Relaxed crystal structures

SiC (R3m), relaxed in r2SCAN:
{"group": "R3m", "cell": {"a": 3.078, "c": 128.457}, "sites": [["Si", "3a", 0, 0, 0], ["Si", "3a", 0, 0, 0.0392], ["Si", "3a", 0, 0, 0.0784], ["Si", "3a", 0, 0, 0.1177], ["Si", "3a", 0, 0, 0.1569], ["Si", "3a", 0, 0, 0.1961], ["Si", "3a", 0, 0, 0.2353], ["Si", "3a", 0, 0, 0.2745], ["Si", "3a", 0, 0, 0.3138], ["Si", "3a", 0, 0, 0.3922], ["Si", "3a", 0, 0, 0.4706], ["Si", "3a", 0, 0, 0.549], ["Si", "3a", 0, 0, 0.6275], ["Si", "3a", 0, 0, 0.6863], ["Si", "3a", 0, 0, 0.7647], ["Si", "3a", 0, 0, 0.8432], ["Si", "3a", 0, 0, 0.9216], ["C", "3a", 0, 0, 0.0147], ["C", "3a", 0, 0, 0.0539], ["C", "3a", 0, 0, 0.0931], ["C", "3a", 0, 0, 0.1324], ["C", "3a", 0, 0, 0.1716], ["C", "3a", 0, 0, 0.2108], ["C", "3a", 0, 0, 0.25], ["C", "3a", 0, 0, 0.2892], ["C", "3a", 0, 0, 0.3285], ["C", "3a", 0, 0, 0.4069], ["C", "3a", 0, 0, 0.4854], ["C", "3a", 0, 0, 0.5638], ["C", "3a", 0, 0, 0.6422], ["C", "3a", 0, 0, 0.701], ["C", "3a", 0, 0, 0.7795], ["C", "3a", 0, 0, 0.8579], ["C", "3a", 0, 0, 0.9363]]}

SiC (Cmc21), relaxed in r2SCAN:
{"group": "Cmc2_1", "cell": {"a": 3.078, "b": 37.358, "c": 5.085}, "sites": [["Si", "4a", 0, 0.0238, 0.6769], ["C", "4a", 0, 0.0238, 0.3015], ["Si", "4a", 0, 0.5474, 0.1763], ["C", "4a", 0, 0.5475, 0.8013], ["Si", "4a", 0, 0.5952, 0.6759], ["C", "4a", 0, 0.595, 0.3038], ["Si", "4a", 0, 0.1176, 0.1763], ["C", "4a", 0, 0.1177, 0.8013], ["Si", "4a", 0, 0.168, 0.8235], ["C", "4a", 0, 0.1679, 0.1985], ["Si", "4a", 0, 0.6904, 0.324], ["C", "4a", 0, 0.6906, 0.696], ["Si", "4a", 0, 0.7383, 0.8232], ["C", "4a", 0, 0.7381, 0.1983]]}

SiC (Pmn21), relaxed in r2SCAN:
{"group": "Pmn2_1", "cell": {"a": 3.078, "b": 16.005, "c": 5.097}, "sites": [["Si", "2a", 0, 0.0245, 0.1764], ["C", "2a", 0, 0.025, 0.8056], ["Si", "2a", 0, 0.1427, 0.8275], ["C", "2a", 0, 0.1423, 0.2008], ["Si", "2a", 0, 0.8053, 0.8263], ["C", "2a", 0, 0.8048, 0.1983], ["Si", "2a", 0, 0.6937, 0.3263], ["C", "2a", 0, 0.6939, 0.701], ["Si", "2a", 0, 0.3614, 0.3255], ["C", "2a", 0, 0.3614, 0.7007], ["Si", "2a", 0, 0.4723, 0.8259], ["C", "2a", 0, 0.4724, 0.2009]]}

SiC (P63), relaxed in r2SCAN:
{"group": "P6_3", "cell": {"a": 13.426, "c": 5.09}, "sites": [["Si", "6c", 0.1201, 0.1372, 0.852], ["C", "6c", 0.1204, 0.1376, 0.4801], ["Si", "6c", 0.9642, 0.2498, 0.0009], ["C", "6c", 0.9643, 0.2497, 0.3759], ["Si", "6c", 0.2282, 0.4039, 0.0011], ["C", "6c", 0.2277, 0.4041, 0.3744], ["Si", "6c", 0.3864, 0.2987, 0.0011], ["C", "6c", 0.3868, 0.2984, 0.3744], ["Si", "6c", 0.4389, 0.9296, 0.0005], ["C", "6c", 0.4389, 0.9296, 0.3757], ["Si", "6c", 0.5441, 0.1933, 0.0006], ["C", "6c", 0.5441, 0.1933, 0.3756], ["Si", "2b", "1/3", "2/3", 0.0004], ["C", "2b", "1/3", "2/3", 0.3755]]}

SiC (P21), relaxed in r2SCANh:
{"group": "P2_1", "cell": {"a": 10.658, "b": 5.069, "c": 11.088, "beta": 103.99}, "sites": [["Si", "2a", 0.9441, 0.852, 0.933], ["C", "2a", 0.9415, 0.4751, 0.9298], ["Si", "2a", 0.0099, 0.0038, 0.2198], ["C", "2a", 0.0098, 0.3806, 0.2191], ["Si", "2a", 0.0835, 0.0053, 0.5008], ["C", "2a", 0.0834, 0.3807, 0.5003], ["Si", "2a", 0.1555, 0.0055, 0.7853], ["C", "2a", 0.1562, 0.379, 0.7855], ["Si", "2a", 0.2327, 0.0038, 0.0714], ["C", "2a", 0.232, 0.3806, 0.0711], ["Si", "2a", 0.2977, 0.0054, 0.3574], ["C", "2a", 0.2972, 0.3805, 0.3569], ["Si", "2a", 0.3692, 0.0051, 0.6426], ["C", "2a", 0.369, 0.3804, 0.6423], ["Si", "2a", 0.4412, 0.0051, 0.9281], ["C", "2a", 0.441, 0.3805, 0.9281], ["Si", "2a", 0.5123, 0.0054, 0.215], ["C", "2a", 0.5119, 0.3805, 0.2148], ["Si", "2a", 0.5834, 0.0052, 0.5003], ["C", "2a", 0.5831, 0.3806, 0.5], ["Si", "2a", 0.6548, 0.0059, 0.7855], ["C", "2a", 0.6537, 0.3793, 0.7844], ["Si", "2a", 0.7254, 0.0054, 0.0717], ["C", "2a", 0.7254, 0.379, 0.0725], ["Si", "2a", 0.7971, 0.0053, 0.3576], ["C", "2a", 0.7969, 0.3804, 0.3572], ["Si", "2a", 0.8691, 0.0059, 0.6426], ["C", "2a", 0.8683, 0.3793, 0.6414]]}

SiC (P21), relaxed in r2SCAN:
{"group": "P2_1", "cell": {"a": 10.677, "b": 5.079, "c": 11.108, "beta": 103.99}, "sites": [["Si", "2a", 0.9441, 0.852, 0.9329], ["C", "2a", 0.9415, 0.4752, 0.9298], ["Si", "2a", 0.0099, 0.0036, 0.2198], ["C", "2a", 0.0098, 0.3803, 0.2192], ["Si", "2a", 0.0835, 0.005, 0.5008], ["C", "2a", 0.0834, 0.3804, 0.5003], ["Si", "2a", 0.1555, 0.0052, 0.7853], ["C", "2a", 0.1562, 0.3787, 0.7855], ["Si", "2a", 0.2327, 0.0036, 0.0714], ["C", "2a", 0.232, 0.3803, 0.0711], ["Si", "2a", 0.2977, 0.0051, 0.3574], ["C", "2a", 0.2972, 0.3802, 0.3569], ["Si", "2a", 0.3692, 0.0048, 0.6426], ["C", "2a", 0.369, 0.3801, 0.6423], ["Si", "2a", 0.4412, 0.0048, 0.9281], ["C", "2a", 0.441, 0.3802, 0.9281], ["Si", "2a", 0.5123, 0.0051, 0.215], ["C", "2a", 0.5119, 0.3803, 0.2148], ["Si", "2a", 0.5834, 0.0049, 0.5003], ["C", "2a", 0.5831, 0.3803, 0.5], ["Si", "2a", 0.6548, 0.0056, 0.7855], ["C", "2a", 0.6538, 0.379, 0.7844], ["Si", "2a", 0.7254, 0.0052, 0.0717], ["C", "2a", 0.7254, 0.3787, 0.0725], ["Si", "2a", 0.7971, 0.005, 0.3575], ["C", "2a", 0.7969, 0.3801, 0.3572], ["Si", "2a", 0.8691, 0.0056, 0.6427], ["C", "2a", 0.8683, 0.379, 0.6415]]}
